Relaxed point defects in CdPAs (Pna21)

Each is one defect in a periodic cell, named by the atoms that it adds and removes. Nearby atoms may have rearranged, and its site needn't be the most stable one. Unless it was free, the lattice is the bulk crystal's, which may come from another functional.

One interstitial Zn atom (As16Cd16P16Zn, charge +2), loosely relaxed in r2SCAN:
49
Lattice="0 11.1619 0 -10.085 5.581 0 0 5.581 10.7829" pbc="T T T"
P -1.208 3.156 0.475
P -6.274 5.254 0.503
P -1.225 8.714 0.541
P -6.275 10.802 0.552
Cd -8.455 6.256 1.347
Cd -3.399 7.719 1.412
Cd -8.424 11.799 1.443
Cd -3.354 13.257 1.354
As -4.884 4.269 2.08
As -10.01 9.708 2.173
As -4.964 9.801 2.2
As -10.039 15.349 2.179
P -3.773 5.908 3.217
P -8.837 8.031 3.187
P -3.766 11.472 3.189
P -8.886 13.723 3.349
Cd -6.335 14.437 3.954
Cd -1.661 4.822 4.081
Cd -6.672 9.014 4.074
Cd -1.663 10.462 4.116
As -5.155 6.861 4.838
As -0.073 12.607 4.833
As -0.148 6.972 4.868
As -5.006 12.418 4.925
Zn -8.538 15.11 5.392
P -1.36 8.627 5.906
P -6.268 10.779 5.902
P -1.238 14.266 5.929
P -6.303 16.349 5.919
Cd -8.458 11.747 6.741
Cd -3.53 7.647 6.809
Cd -3.383 13.294 6.845
Cd -8.379 17.672 6.766
As -9.964 15.21 7.437
As -10.036 9.718 7.569
As -4.979 9.807 7.589
As -5.032 15.339 7.62
P -3.778 11.473 8.598
P -8.804 13.547 8.561
P -3.831 17.008 8.613
P -8.821 19.278 8.654
Cd -6.608 9.011 9.518
Cd -1.6 10.601 9.548
Cd -1.638 16.076 9.494
Cd -6.692 14.57 9.55
As -0.069 7.049 10.202
As -5.066 12.49 10.269
As -5.097 18.04 10.286
As -10.074 18.227 10.307

One interstitial Zn atom (As16Cd16P16Zn), loosely relaxed in r2SCAN:
49
Lattice="0 11.1619 0 -10.085 5.581 0 0 5.581 10.7829" pbc="T T T"
P -1.227 3.179 0.493
P -6.257 5.349 0.546
P -1.133 8.687 0.535
P -6.247 10.746 0.548
Cd -8.506 6.25 1.304
Cd -3.451 13.373 1.294
Cd -3.282 7.691 1.438
Cd -8.34 11.833 1.511
As -4.826 9.819 2.145
As -4.997 4.306 2.193
As -9.974 9.715 2.154
As -9.976 15.328 2.183
P -3.743 11.569 3.118
P -3.75 5.916 3.237
P -8.843 8.004 3.157
P -8.828 13.669 3.256
Cd -6.569 8.834 3.9
Cd -1.585 4.903 4.07
Cd -1.616 10.594 4.052
Cd -6.645 14.707 4.116
P -7.037 11.257 4.749
As -0.204 7.152 4.813
As -5.088 12.551 4.786
As -0.04 12.645 4.855
As -4.974 6.952 4.964
P -1.287 8.83 5.895
P -1.256 14.287 5.898
P -6.252 16.475 5.924
Zn -5.851 10.315 6.365
Cd -8.618 11.87 6.695
Cd -3.431 13.265 6.832
Cd -8.435 17.447 6.772
Cd -3.229 7.604 6.934
As -9.979 15.336 7.531
As -10.033 9.729 7.556
As -5.014 15.369 7.568
As -4.551 9.624 8.109
P -8.843 13.626 8.555
P -8.754 19.284 8.567
P -3.791 16.957 8.655
P -3.603 11.588 8.76
Cd -6.676 14.576 9.491
Cd -1.605 16.034 9.534
Cd -6.655 9.093 9.596
Cd -1.417 10.64 9.553
As -0.106 7.077 10.195
As -5.026 12.577 10.336
As -5.155 18.014 10.25
As -9.931 18.254 10.288

One interstitial Zn atom (As32Cd32P32Zn, charge +1, atomic moments summing to 0.5 μB), relaxed in r2SCAN:
97
Lattice="-10.085 0 10.7829 10.085 0 10.7829 -10.085 11.1619 0" pbc="T T T"
As -4.98 4.248 2.144
As -10.044 9.691 2.104
P -8.859 8.019 3.135
P -3.801 5.916 3.174
Cd -6.707 9.035 4.034
Cd -11.697 10.513 4.049
Cd -6.646 3.431 4.063
Cd -1.636 4.929 4.077
As -5.096 1.333 4.85
As -5.162 6.9 4.793
As -10.14 7.039 4.828
As -0.061 1.461 4.855
P -1.245 3.128 5.877
P -6.293 5.23 5.885
P -11.325 8.706 5.853
P -6.313 10.814 5.877
Cd -3.566 7.833 6.658
Cd 1.605 0.635 6.774
Cd -3.41 2.127 6.753
Cd -8.471 6.227 6.755
As -10.034 4.137 7.543
As -4.959 4.259 7.527
As -10.035 9.692 7.532
As -15.034 9.842 7.543
As 0.042 4.112 7.576
As -5.032 9.854 7.581
Zn -1.262 6.678 7.757
P -3.787 0.353 8.585
P 6.282 0.35 8.569
P 1.267 2.422 8.61
P -8.834 2.483 8.58
P -3.813 5.947 8.587
P -8.849 8.027 8.572
Cd -11.711 10.491 9.449
Cd -1.612 10.561 9.437
Cd -6.645 3.447 9.453
Cd 3.44 3.419 9.466
Cd -1.81 4.611 9.532
Cd -11.71 4.942 9.463
Cd -16.681 9.032 9.476
Cd -6.703 9.019 9.5
As -0.095 7.064 10.137
As -5.106 1.34 10.242
As -10.14 1.479 10.238
As -15.183 6.908 10.243
As -10.147 7.038 10.245
As 4.99 1.327 10.251
As -0.026 1.399 10.252
As -5.138 6.92 10.276
P -1.27 8.723 11.215
P -11.33 3.14 11.268
P -6.291 5.228 11.296
P 3.794 5.237 11.263
P -11.328 8.707 11.268
P -16.367 10.829 11.288
P -6.27 10.817 11.295
P -1.237 3.003 11.351
Cd -8.471 0.646 12.149
Cd 1.598 6.187 12.132
Cd 1.648 0.634 12.189
Cd -3.47 2.112 12.198
Cd 6.674 2.143 12.154
Cd -8.475 6.215 12.16
Cd -13.502 7.723 12.153
Cd -3.423 7.729 12.158
As -10.034 4.12 12.947
As 0.046 4.109 12.945
As -10.025 9.701 12.932
As -15.065 9.821 12.944
As -4.969 4.253 12.953
As -4.958 9.833 12.954
P -3.815 0.319 14
P 6.3 0.35 13.971
P -8.843 2.447 13.97
P 1.259 2.457 13.974
P -3.796 5.931 13.972
P -8.829 8.044 13.964
Cd -6.665 3.424 14.841
Cd -11.683 10.562 14.833
Cd -1.63 4.943 14.864
Cd -6.65 9.015 14.854
As -5.125 1.325 15.644
As -0.046 1.476 15.645
As -5.11 6.909 15.638
As -10.128 7.038 15.622
P -1.247 3.139 16.662
P -6.272 5.218 16.664
P -11.288 8.729 16.679
P -6.272 10.819 16.67
Cd 1.672 0.709 17.538
Cd -3.427 2.153 17.536
Cd -8.421 6.229 17.531
Cd -3.411 7.72 17.534
As -4.969 4.247 18.339
As -9.974 9.76 18.32
P -8.774 8.086 19.335
P -3.795 5.926 19.356
